Relaxed surfaces of GaMo3 (Pm-3n)

Miller indices refer to the conventional cell with roughly a = 4.9 Å. A slab's termination, or an adsorbate's site, needn't be the most stable one. Unless it was free, the lattice is the bulk crystal's, which may come from another functional.

A (100) slab (8 Ga and 24 Mo atoms), relaxed in r2SCAN:
32
Lattice="6.9849 0 0 0 6.9849 0 0 0 24.4582" pbc="T T F"
Mo 1.746 1.746 7.492
Ga 6.901 3.576 8.367
Ga 3.576 6.901 8.367
Mo 6.156 0.945 8.682
Mo 4.321 2.548 8.682
Mo 2.548 4.321 8.682
Mo 0.945 6.156 8.682
Mo 5.239 5.239 9.629
Mo 1.746 1.746 9.762
Mo 4.339 0.885 10.98
Mo 6.139 2.608 10.98
Ga 3.499 3.499 11.048
Mo 0.885 4.339 10.98
Mo 2.608 6.139 10.98
Ga 6.978 6.978 11.048
Mo 5.239 5.239 12.131
Mo 1.746 1.746 12.327
Ga 3.486 0.007 13.41
Ga 0.007 3.486 13.41
Mo 6.1 0.846 13.478
Mo 4.377 2.646 13.478
Mo 2.646 4.377 13.478
Mo 0.846 6.1 13.478
Mo 5.239 5.239 14.696
Mo 1.746 1.746 14.829
Mo 4.437 0.829 15.776
Mo 6.04 2.664 15.776
Mo 0.829 4.437 15.776
Mo 2.664 6.04 15.776
Ga 0.084 0.084 16.092
Ga 3.409 3.409 16.092
Mo 5.239 5.239 16.966

A (100) slab with H added as an adsorbate (8 Ga, 1 H and 24 Mo atoms), relaxed in r2SCAN with the first 23 atoms held:
33
Lattice="6.9849 0 0 0 6.9849 0 0 0 24.4582" pbc="T T F"
Mo 1.746 1.746 6.242
Ga 6.901 3.576 7.117
Ga 3.576 6.901 7.117
Mo 6.156 0.945 7.432
Mo 4.321 2.548 7.432
Mo 2.548 4.321 7.432
Mo 0.945 6.156 7.432
Mo 5.239 5.239 8.379
Mo 1.746 1.746 8.512
Mo 4.339 0.885 9.73
Mo 6.139 2.608 9.73
Mo 0.885 4.339 9.73
Mo 2.608 6.139 9.73
Ga 3.499 3.499 9.798
Ga 6.978 6.978 9.798
Mo 5.239 5.239 10.881
Mo 1.746 1.746 11.077
Ga 3.486 0.007 12.16
Mo 6.1 0.846 12.228
Mo 4.377 2.646 12.228
Ga 0.007 3.486 12.16
Mo 2.646 4.377 12.228
Mo 0.846 6.1 12.228
Mo 5.244 5.232 13.447
Mo 1.74 1.75 13.583
Mo 4.452 0.86 14.542
Mo 6.05 2.667 14.54
Mo 0.825 4.428 14.541
Mo 2.633 6.026 14.541
Ga 0.083 0.077 14.829
Ga 3.414 3.409 14.827
Mo 5.182 5.294 15.718
H 3.794 6.683 16.043

A (100) slab with H added as an adsorbate (8 Ga, 1 H and 24 Mo atoms), relaxed in r2SCAN with the first 23 atoms held:
33
Lattice="6.9849 0 0 0 6.9849 0 0 0 24.4582" pbc="T T F"
Mo 1.746 1.746 6.242
Ga 6.901 3.576 7.117
Ga 3.576 6.901 7.117
Mo 6.156 0.945 7.432
Mo 4.321 2.548 7.432
Mo 2.548 4.321 7.432
Mo 0.945 6.156 7.432
Mo 5.239 5.239 8.379
Mo 1.746 1.746 8.512
Mo 4.339 0.885 9.73
Mo 6.139 2.608 9.73
Mo 0.885 4.339 9.73
Mo 2.608 6.139 9.73
Ga 3.499 3.499 9.798
Ga 6.978 6.978 9.798
Mo 5.239 5.239 10.881
Mo 1.746 1.746 11.077
Ga 3.486 0.007 12.16
Mo 6.1 0.846 12.228
Mo 4.377 2.646 12.228
Ga 0.007 3.486 12.16
Mo 2.646 4.377 12.228
Mo 0.846 6.1 12.228
Mo 5.239 5.239 13.441
Mo 1.746 1.748 13.573
Mo 4.428 0.823 14.535
Mo 6.051 2.67 14.534
Mo 0.819 4.448 14.564
Mo 2.674 6.028 14.563
Ga 0.05 0.103 14.798
Ga 3.445 3.39 14.8
Mo 5.23 5.252 15.725
H 1.744 5.244 16.024

A (100) slab (8 Ga and 24 Mo atoms), relaxed in HSE06+D4 with the first 23 atoms held:
32
Lattice="6.9849 0 0 0 6.9849 0 0 0 24.4582" pbc="T T F"
Mo 1.746 1.746 6.242
Ga 6.901 3.576 7.117
Ga 3.576 6.901 7.117
Mo 6.156 0.945 7.432
Mo 4.321 2.548 7.432
Mo 2.548 4.321 7.432
Mo 0.945 6.156 7.432
Mo 5.239 5.239 8.379
Mo 1.746 1.746 8.512
Mo 4.339 0.885 9.73
Mo 6.139 2.608 9.73
Mo 0.885 4.339 9.73
Mo 2.608 6.139 9.73
Ga 3.499 3.499 9.798
Ga 6.978 6.978 9.798
Mo 5.239 5.239 10.881
Mo 1.746 1.746 11.077
Ga 3.486 0.007 12.16
Mo 6.1 0.846 12.228
Mo 4.377 2.646 12.228
Ga 0.007 3.486 12.16
Mo 2.646 4.377 12.228
Mo 0.846 6.1 12.228
Mo 5.239 5.239 13.417
Mo 1.746 1.746 13.534
Mo 4.447 0.83 14.478
Mo 6.031 2.663 14.478
Mo 0.83 4.447 14.478
Mo 2.663 6.031 14.478
Ga 0.089 0.089 14.795
Ga 3.404 3.404 14.795
Mo 5.239 5.239 15.66

A (100) slab with H added as an adsorbate (8 Ga, 1 H and 24 Mo atoms), relaxed in HSE06+D4 with the first 23 atoms held:
33
Lattice="6.9849 0 0 0 6.9849 0 0 0 24.4582" pbc="T T F"
Mo 1.746 1.746 6.242
Ga 6.901 3.576 7.117
Ga 3.576 6.901 7.117
Mo 6.156 0.945 7.432
Mo 4.321 2.548 7.432
Mo 2.548 4.321 7.432
Mo 0.945 6.156 7.432
Mo 5.239 5.239 8.379
Mo 1.746 1.746 8.512
Mo 4.339 0.885 9.73
Mo 6.139 2.608 9.73
Mo 0.885 4.339 9.73
Mo 2.608 6.139 9.73
Ga 3.499 3.499 9.798
Ga 6.978 6.978 9.798
Mo 5.239 5.239 10.881
Mo 1.746 1.746 11.077
Ga 3.486 0.007 12.16
Mo 6.1 0.846 12.228
Mo 4.377 2.646 12.228
Ga 0.007 3.486 12.16
Mo 2.646 4.377 12.228
Mo 0.846 6.1 12.228
Mo 5.245 5.233 13.417
Mo 1.742 1.751 13.538
Mo 4.462 0.866 14.496
Mo 6.045 2.659 14.494
Mo 0.834 4.433 14.494
Mo 2.626 6.015 14.496
Ga 0.09 0.08 14.786
Ga 3.412 3.402 14.786
Mo 5.167 5.31 15.656
H 3.787 6.691 15.983
